Relaxed structures from a DFT study of Ga2O3 (C2/m); β-gallia-type structure, axes b < c < a, β = 104°, in biaxial tension in (010)

They can include metastable forms, forms that only their symmetry keeps from distorting, and reference structures, such as a clean host or a free molecule. Many lattices were held, and may come from another functional.

The crystal (Ga2O3), relaxed in r2SCAN with its biaxial tensile strain held at 0.8% and its other strains free:
{"group": "C2/m", "cell": {"a": 12.372, "b": 3.031, "c": 5.864, "beta": 103.79}, "sites": [["Ga", "4i", 0.0911, 0, 0.7952], ["Ga", "4i", 0.1582, 0.5, 0.3152], ["O", "4i", 0.004, 0.5, 0.7433], ["O", "4i", 0.1635, 0, 0.1092], ["O", "4i", 0.1736, 0, 0.5641]]}

The crystal (Ga2O3), relaxed in r2SCAN with its biaxial tensile strain held at 2% and its other strains free:
{"group": "C2/m", "cell": {"a": 12.519, "b": 3.012, "c": 5.934, "beta": 103.79}, "sites": [["Ga", "4i", 0.0916, 0, 0.7956], ["Ga", "4i", 0.1575, 0.5, 0.3164], ["O", "4i", 0.0042, 0.5, 0.7421], ["O", "4i", 0.1618, 0, 0.1093], ["O", "4i", 0.1741, 0, 0.5654]]}

The crystal (Ga2O3), relaxed in r2SCAN with its biaxial tensile strain held at 4% and its other strains free:
{"group": "C2/m", "cell": {"a": 12.764, "b": 2.984, "c": 6.05, "beta": 103.79}, "sites": [["Ga", "4i", 0.0925, 0, 0.7968], ["Ga", "4i", 0.1563, 0.5, 0.3181], ["O", "4i", 0.005, 0.5, 0.7415], ["O", "4i", 0.1594, 0, 0.11], ["O", "4i", 0.1743, 0, 0.5665]]}

The crystal (Ga2O3), relaxed in r2SCAN with its biaxial tensile strain held at 6% and its other strains free:
{"group": "C2/m", "cell": {"a": 13.01, "b": 2.961, "c": 6.167, "beta": 103.79}, "sites": [["Ga", "4i", 0.0932, 0, 0.7984], ["Ga", "4i", 0.1548, 0.5, 0.3204], ["O", "4i", 0.0063, 0.5, 0.7417], ["O", "4i", 0.1571, 0, 0.1116], ["O", "4i", 0.1739, 0, 0.5665]]}

The crystal (Ga2O3), relaxed in r2SCAN with its biaxial tensile strain held at 8% and its other strains free:
{"group": "C2/m", "cell": {"a": 13.255, "b": 2.941, "c": 6.283, "beta": 103.79}, "sites": [["Ga", "4i", 0.0942, 0, 0.8004], ["Ga", "4i", 0.1529, 0.5, 0.3228], ["O", "4i", 0.0083, 0.5, 0.7431], ["O", "4i", 0.1554, 0, 0.114], ["O", "4i", 0.1723, 0, 0.5639]]}

The crystal (Ga2O3), relaxed in r2SCAN with its biaxial tensile strain held at 10% and its other strains free:
{"group": "C2/m", "cell": {"a": 13.501, "b": 2.93, "c": 6.4, "beta": 103.79}, "sites": [["Ga", "4i", 0.0975, 0, 0.8036], ["Ga", "4i", 0.1402, 0.5, 0.3227], ["O", "4i", 0.0132, 0.5, 0.7509], ["O", "4i", 0.1528, 0, 0.1171], ["O", "4i", 0.1613, 0, 0.5495]]}

The crystal (Ga2O3), relaxed in r2SCAN with its biaxial tensile strain held at 8.5% and its other strains free:
{"group": "C2/m", "cell": {"a": 13.317, "b": 2.937, "c": 6.312, "beta": 103.79}, "sites": [["Ga", "4i", 0.0952, 0, 0.8011], ["Ga", "4i", 0.1492, 0.5, 0.3233], ["O", "4i", 0.0096, 0.5, 0.7448], ["O", "4i", 0.1547, 0, 0.1152], ["O", "4i", 0.1695, 0, 0.56]]}

The crystal (Ga2O3), relaxed in r2SCAN with its biaxial tensile strain held at 12% and its other strains free:
{"group": "C2/m", "cell": {"a": 13.746, "b": 2.93, "c": 6.516, "beta": 103.79}, "sites": [["Ga", "4i", 0.0986, 0, 0.303], ["Ga", "4i", 0.1319, 0.5, 0.8195], ["O", "4i", 0.0165, 0.5, 0.2555], ["O", "4i", 0.1487, 0, 0.6179], ["O", "4i", 0.1528, 0, 0.0392]]}

The crystal (Ga2O3), relaxed in r2SCAN with its biaxial tensile strain held at 14% and its other strains free:
{"group": "C2/m", "cell": {"a": 13.992, "b": 2.93, "c": 6.632, "beta": 103.79}, "sites": [["Ga", "4i", 0.0985, 0, 0.8022], ["Ga", "4i", 0.1263, 0.5, 0.3161], ["O", "4i", 0.0187, 0.5, 0.759], ["O", "4i", 0.1451, 0, 0.1179], ["O", "4i", 0.1459, 0, 0.5312]]}

The crystal (Ga2O3), relaxed in r2SCAN with its biaxial tensile strain held at 16% and its other strains free:
{"group": "C2/m", "cell": {"a": 14.237, "b": 2.932, "c": 6.749, "beta": 103.79}, "sites": [["Ga", "4i", 0.0972, 0, 0.8005], ["Ga", "4i", 0.1234, 0.5, 0.3139], ["O", "4i", 0.0199, 0.5, 0.7603], ["O", "4i", 0.1413, 0, 0.5253], ["O", "4i", 0.1413, 0, 0.118]]}

The crystal (Ga2O3), relaxed in r2SCAN with its biaxial tensile strain held at 11% and its other strains free:
{"group": "C2/m", "cell": {"a": 13.623, "b": 2.929, "c": 6.458, "beta": 103.79}, "sites": [["Ga", "4i", 0.0986, 0, 0.803], ["Ga", "4i", 0.1346, 0.5, 0.3202], ["O", "4i", 0.0154, 0.5, 0.7542], ["O", "4i", 0.1509, 0, 0.1174], ["O", "4i", 0.1558, 0, 0.5426]]}

The crystal (Ga2O3), relaxed in r2SCAN with its biaxial tensile strain held at 9% and its other strains free:
{"group": "C2/m", "cell": {"a": 13.378, "b": 2.934, "c": 6.341, "beta": 103.79}, "sites": [["Ga", "4i", 0.0961, 0, 0.8014], ["Ga", "4i", 0.1462, 0.5, 0.323], ["O", "4i", 0.0108, 0.5, 0.7465], ["O", "4i", 0.1541, 0, 0.1158], ["O", "4i", 0.1671, 0, 0.5566]]}

The crystal (Ga2O3), relaxed in PBEsol with its biaxial tensile strain held at 0.8% and its other strains free:
{"group": "C2/m", "cell": {"a": 12.389, "b": 3.037, "c": 5.862, "beta": 103.7}, "sites": [["Ga", "4i", 0.0909, 0, 0.2956], ["Ga", "4i", 0.1583, 0.5, 0.8153], ["O", "4i", 0.0039, 0.5, 0.2433], ["O", "4i", 0.1643, 0, 0.6096], ["O", "4i", 0.1736, 0, 0.0637]]}

The crystal (Ga2O3), relaxed in PBEsol with its biaxial tensile strain held at 2% and its other strains free:
{"group": "C2/m", "cell": {"a": 12.537, "b": 3.018, "c": 5.932, "beta": 103.7}, "sites": [["Ga", "4i", 0.0915, 0, 0.7962], ["Ga", "4i", 0.1576, 0.5, 0.3166], ["O", "4i", 0.0042, 0.5, 0.7423], ["O", "4i", 0.1627, 0, 0.1098], ["O", "4i", 0.1741, 0, 0.5651]]}

The crystal (Ga2O3), relaxed in PBEsol with its biaxial tensile strain held at 4% and its other strains free:
{"group": "C2/m", "cell": {"a": 12.783, "b": 2.99, "c": 6.048, "beta": 103.7}, "sites": [["Ga", "4i", 0.0922, 0, 0.797], ["Ga", "4i", 0.1565, 0.5, 0.3183], ["O", "4i", 0.0048, 0.5, 0.7412], ["O", "4i", 0.16, 0, 0.1103], ["O", "4i", 0.1744, 0, 0.5666]]}

The crystal (Ga2O3), relaxed in PBEsol with its biaxial tensile strain held at 6% and its other strains free:
{"group": "C2/m", "cell": {"a": 13.029, "b": 2.966, "c": 6.165, "beta": 103.7}, "sites": [["Ga", "4i", 0.0929, 0, 0.2986], ["Ga", "4i", 0.1553, 0.5, 0.8205], ["O", "4i", 0.0062, 0.5, 0.2411], ["O", "4i", 0.1576, 0, 0.6119], ["O", "4i", 0.1742, 0, 0.0668]]}

The crystal (Ga2O3), relaxed in PBEsol with its biaxial tensile strain held at 8% and its other strains free:
{"group": "C2/m", "cell": {"a": 13.274, "b": 2.948, "c": 6.281, "beta": 103.7}, "sites": [["Ga", "4i", 0.0937, 0, 0.8006], ["Ga", "4i", 0.1537, 0.5, 0.3229], ["O", "4i", 0.008, 0.5, 0.7423], ["O", "4i", 0.1557, 0, 0.1142], ["O", "4i", 0.1731, 0, 0.5648]]}

The crystal (Ga2O3), relaxed in PBEsol with its biaxial tensile strain held at 10% and its other strains free:
{"group": "C2/m", "cell": {"a": 13.52, "b": 2.935, "c": 6.397, "beta": 103.7}, "sites": [["Ga", "4i", 0.0962, 0, 0.8028], ["Ga", "4i", 0.1432, 0.5, 0.3229], ["O", "4i", 0.0119, 0.5, 0.7485], ["O", "4i", 0.1532, 0, 0.1167], ["O", "4i", 0.1644, 0, 0.5528]]}

The crystal (Ga2O3), relaxed in PBEsol with its biaxial tensile strain held at 9% and its other strains free:
{"group": "C2/m", "cell": {"a": 13.397, "b": 2.94, "c": 6.339, "beta": 103.7}, "sites": [["Ga", "4i", 0.0946, 0, 0.8019], ["Ga", "4i", 0.15, 0.5, 0.3238], ["O", "4i", 0.0096, 0.5, 0.7445], ["O", "4i", 0.1546, 0, 0.1156], ["O", "4i", 0.1701, 0, 0.5606]]}

The crystal (Ga2O3), relaxed in PBEsol with its biaxial tensile strain held at 12% and its other strains free:
{"group": "C2/m", "cell": {"a": 13.766, "b": 2.933, "c": 6.514, "beta": 103.7}, "sites": [["Ga", "4i", 0.0982, 0, 0.8031], ["Ga", "4i", 0.1331, 0.5, 0.3197], ["O", "4i", 0.016, 0.5, 0.7545], ["O", "4i", 0.1496, 0, 0.1179], ["O", "4i", 0.1544, 0, 0.5402]]}

The crystal (Ga2O3), relaxed in PBEsol with its biaxial tensile strain held at 9.46% and its other strains free:
{"group": "C2/m", "cell": {"a": 13.454, "b": 2.936, "c": 6.366, "beta": 103.7}, "sites": [["Ga", "4i", 0.0956, 0, 0.8022], ["Ga", "4i", 0.1466, 0.5, 0.3239], ["O", "4i", 0.0107, 0.5, 0.746], ["O", "4i", 0.1539, 0, 0.1166], ["O", "4i", 0.1676, 0, 0.5571]]}

The crystal (Ga2O3), relaxed in RPBE with its biaxial tensile strain held at 0.8% and its other strains free:
{"group": "C2/m", "cell": {"a": 12.707, "b": 3.098, "c": 5.979, "beta": 103.67}, "sites": [["Ga", "4i", 0.09, 0, 0.7952], ["Ga", "4i", 0.1579, 0.5, 0.3151], ["O", "4i", 0.0045, 0.5, 0.7425], ["O", "4i", 0.1615, 0, 0.1095], ["O", "4i", 0.1742, 0, 0.5662]]}

The crystal (Ga2O3), relaxed in RPBE with its biaxial tensile strain held at 2% and its other strains free:
{"group": "C2/m", "cell": {"a": 12.858, "b": 3.08, "c": 6.05, "beta": 103.67}, "sites": [["Ga", "4i", 0.0905, 0, 0.7958], ["Ga", "4i", 0.1572, 0.5, 0.3164], ["O", "4i", 0.005, 0.5, 0.742], ["O", "4i", 0.1601, 0, 0.1099], ["O", "4i", 0.1744, 0, 0.5671]]}

The crystal (Ga2O3), relaxed in RPBE with its biaxial tensile strain held at 4% and its other strains free:
{"group": "C2/m", "cell": {"a": 13.11, "b": 3.054, "c": 6.168, "beta": 103.67}, "sites": [["Ga", "4i", 0.0914, 0, 0.7973], ["Ga", "4i", 0.1559, 0.5, 0.3186], ["O", "4i", 0.0064, 0.5, 0.742], ["O", "4i", 0.158, 0, 0.1113], ["O", "4i", 0.1741, 0, 0.5671]]}

The crystal (Ga2O3), relaxed in RPBE with its biaxial tensile strain held at 6% and its other strains free:
{"group": "C2/m", "cell": {"a": 13.362, "b": 3.032, "c": 6.287, "beta": 103.67}, "sites": [["Ga", "4i", 0.0925, 0, 0.7995], ["Ga", "4i", 0.1543, 0.5, 0.3212], ["O", "4i", 0.0084, 0.5, 0.7435], ["O", "4i", 0.1564, 0, 0.1137], ["O", "4i", 0.1731, 0, 0.5656]]}

The crystal (Ga2O3), relaxed in RPBE with its biaxial tensile strain held at 8% and its other strains free:
{"group": "C2/m", "cell": {"a": 13.614, "b": 3.015, "c": 6.406, "beta": 103.67}, "sites": [["Ga", "4i", 0.095, 0, 0.8019], ["Ga", "4i", 0.1452, 0.5, 0.3229], ["O", "4i", 0.0119, 0.5, 0.7478], ["O", "4i", 0.154, 0, 0.1168], ["O", "4i", 0.1662, 0, 0.5555]]}

The crystal (Ga2O3), relaxed in RPBE with its biaxial tensile strain held at 7% and its other strains free:
{"group": "C2/m", "cell": {"a": 13.488, "b": 3.023, "c": 6.346, "beta": 103.67}, "sites": [["Ga", "4i", 0.0934, 0, 0.8004], ["Ga", "4i", 0.1517, 0.5, 0.3223], ["O", "4i", 0.0099, 0.5, 0.745], ["O", "4i", 0.1554, 0, 0.1152], ["O", "4i", 0.1711, 0, 0.5623]]}

The crystal (Ga2O3), relaxed in RPBE with its biaxial tensile strain held at 10% and its other strains free:
{"group": "C2/m", "cell": {"a": 13.867, "b": 3.011, "c": 6.524, "beta": 103.67}, "sites": [["Ga", "4i", 0.0975, 0, 0.3029], ["Ga", "4i", 0.134, 0.5, 0.8197], ["O", "4i", 0.0163, 0.5, 0.2551], ["O", "4i", 0.1509, 0, 0.6176], ["O", "4i", 0.1555, 0, 0.0416]]}

The crystal (Ga2O3), relaxed in RPBE with its biaxial tensile strain held at 12% and its other strains free:
{"group": "C2/m", "cell": {"a": 14.119, "b": 3.01, "c": 6.643, "beta": 103.67}, "sites": [["Ga", "4i", 0.0975, 0, 0.3007], ["Ga", "4i", 0.1286, 0.5, 0.816], ["O", "4i", 0.0186, 0.5, 0.2588], ["O", "4i", 0.1476, 0, 0.6186], ["O", "4i", 0.1487, 0, 0.0341]]}

The crystal (Ga2O3), relaxed in RPBE with its biaxial tensile strain held at 11% and its other strains free:
{"group": "C2/m", "cell": {"a": 13.993, "b": 3.009, "c": 6.584, "beta": 103.67}, "sites": [["Ga", "4i", 0.0977, 0, 0.8019], ["Ga", "4i", 0.131, 0.5, 0.3179], ["O", "4i", 0.0176, 0.5, 0.7572], ["O", "4i", 0.1492, 0, 0.1181], ["O", "4i", 0.1518, 0, 0.5372]]}

The crystal (Ga2O3), relaxed in RPBE with its biaxial tensile strain held at 16% and its other strains free:
{"group": "C2/m", "cell": {"a": 14.623, "b": 3.024, "c": 6.88, "beta": 103.67}, "sites": [["Ga", "4i", 0.0897, 0, 0.7447], ["Ga", "4i", 0.124, 0.5, 0.2906], ["O", "4i", 0.0216, 0.5, 0.7663], ["O", "4i", 0.1385, 0, 0.5163], ["O", "4i", 0.145, 0, 0.1334]]}

The crystal (Ga2O3), relaxed in RPBE with its biaxial tensile strain held at 15% and its other strains free:
{"group": "C2/m", "cell": {"a": 14.497, "b": 3.01, "c": 6.821, "beta": 103.67}, "sites": [["Ga", "4i", 0.0963, 0, 0.7937], ["Ga", "4i", 0.1234, 0.5, 0.3104], ["O", "4i", 0.0206, 0.5, 0.7615], ["O", "4i", 0.1416, 0, 0.525], ["O", "4i", 0.1424, 0, 0.1199]]}

The crystal (Ga2O3), relaxed in RPBE with its biaxial tensile strain held at 15.5% and its other strains free:
{"group": "C2/m", "cell": {"a": 14.56, "b": 3.02, "c": 6.85, "beta": 103.67}, "sites": [["Ga", "4i", 0.0916, 0, 0.2519], ["Ga", "4i", 0.1244, 0.5, 0.793], ["O", "4i", 0.0212, 0.5, 0.2637], ["O", "4i", 0.1403, 0, 0.0187], ["O", "4i", 0.1447, 0, 0.6302]]}

The crystal (Ga2O3), relaxed in RPBE with its biaxial tensile strain held at 15.25% and its other strains free:
{"group": "C2/m", "cell": {"a": 14.528, "b": 3.01, "c": 6.836, "beta": 103.67}, "sites": [["Ga", "4i", 0.0963, 0, 0.7927], ["Ga", "4i", 0.1228, 0.5, 0.3096], ["O", "4i", 0.021, 0.5, 0.7621], ["O", "4i", 0.1408, 0, 0.524], ["O", "4i", 0.1421, 0, 0.1202]]}

The crystal (Ga2O3), relaxed in RPBE with its biaxial tensile strain held at 14.75% and its other strains free:
{"group": "C2/m", "cell": {"a": 14.465, "b": 3.01, "c": 6.806, "beta": 103.67}, "sites": [["Ga", "4i", 0.0965, 0, 0.7945], ["Ga", "4i", 0.1237, 0.5, 0.3107], ["O", "4i", 0.0206, 0.5, 0.7613], ["O", "4i", 0.1421, 0, 0.5255], ["O", "4i", 0.1429, 0, 0.1197]]}

The crystal (Ga2O3), relaxed in RPBE with its biaxial tensile strain held at 9% and its other strains free:
{"group": "C2/m", "cell": {"a": 13.741, "b": 3.01, "c": 6.465, "beta": 103.67}, "sites": [["Ga", "4i", 0.0965, 0, 0.8024], ["Ga", "4i", 0.1393, 0.5, 0.3217], ["O", "4i", 0.0142, 0.5, 0.7516], ["O", "4i", 0.1527, 0, 0.1176], ["O", "4i", 0.1608, 0, 0.5485]]}

The crystal (Ga2O3), relaxed in RPBE with its biaxial tensile strain held at 9.5% and its other strains free:
{"group": "C2/m", "cell": {"a": 13.804, "b": 3.01, "c": 6.495, "beta": 103.67}, "sites": [["Ga", "4i", 0.0971, 0, 0.8025], ["Ga", "4i", 0.1366, 0.5, 0.3206], ["O", "4i", 0.0153, 0.5, 0.7533], ["O", "4i", 0.1519, 0, 0.1178], ["O", "4i", 0.1581, 0, 0.545]]}

The crystal (Ga2O3), relaxed in RPBE with its biaxial tensile strain held at 14.5% and its other strains free:
{"group": "C2/m", "cell": {"a": 14.434, "b": 3.01, "c": 6.791, "beta": 103.67}, "sites": [["Ga", "4i", 0.0965, 0, 0.789], ["Ga", "4i", 0.1241, 0.5, 0.3078], ["O", "4i", 0.0205, 0.5, 0.7613], ["O", "4i", 0.1425, 0, 0.5256], ["O", "4i", 0.1435, 0, 0.1198]]}

The crystal (Ga2O3), relaxed in RPBE with its biaxial tensile strain held at 13.37% and its other strains free:
{"group": "C2/m", "cell": {"a": 14.291, "b": 3.01, "c": 6.724, "beta": 103.67}, "sites": [["Ga", "4i", 0.0971, 0, 0.8024], ["Ga", "4i", 0.1258, 0.5, 0.316], ["O", "4i", 0.0197, 0.5, 0.7602], ["O", "4i", 0.1451, 0, 0.1189], ["O", "4i", 0.1454, 0, 0.53]]}

The crystal (Ga2O3), relaxed in RPBE with its biaxial tensile strain held at 14% and its other strains free:
{"group": "C2/m", "cell": {"a": 14.371, "b": 3.01, "c": 6.761, "beta": 103.67}, "sites": [["Ga", "4i", 0.0969, 0, 0.8007], ["Ga", "4i", 0.1247, 0.5, 0.3144], ["O", "4i", 0.0201, 0.5, 0.7607], ["O", "4i", 0.1435, 0, 0.5274], ["O", "4i", 0.144, 0, 0.1189]]}

The crystal (Ga2O3), relaxed in RPBE with its biaxial tensile strain held at 8.5% and its other strains free:
{"group": "C2/m", "cell": {"a": 13.678, "b": 3.012, "c": 6.435, "beta": 103.67}, "sites": [["Ga", "4i", 0.0959, 0, 0.3022], ["Ga", "4i", 0.1421, 0.5, 0.8223], ["O", "4i", 0.0132, 0.5, 0.2498], ["O", "4i", 0.1535, 0, 0.6173], ["O", "4i", 0.1634, 0, 0.0518]]}
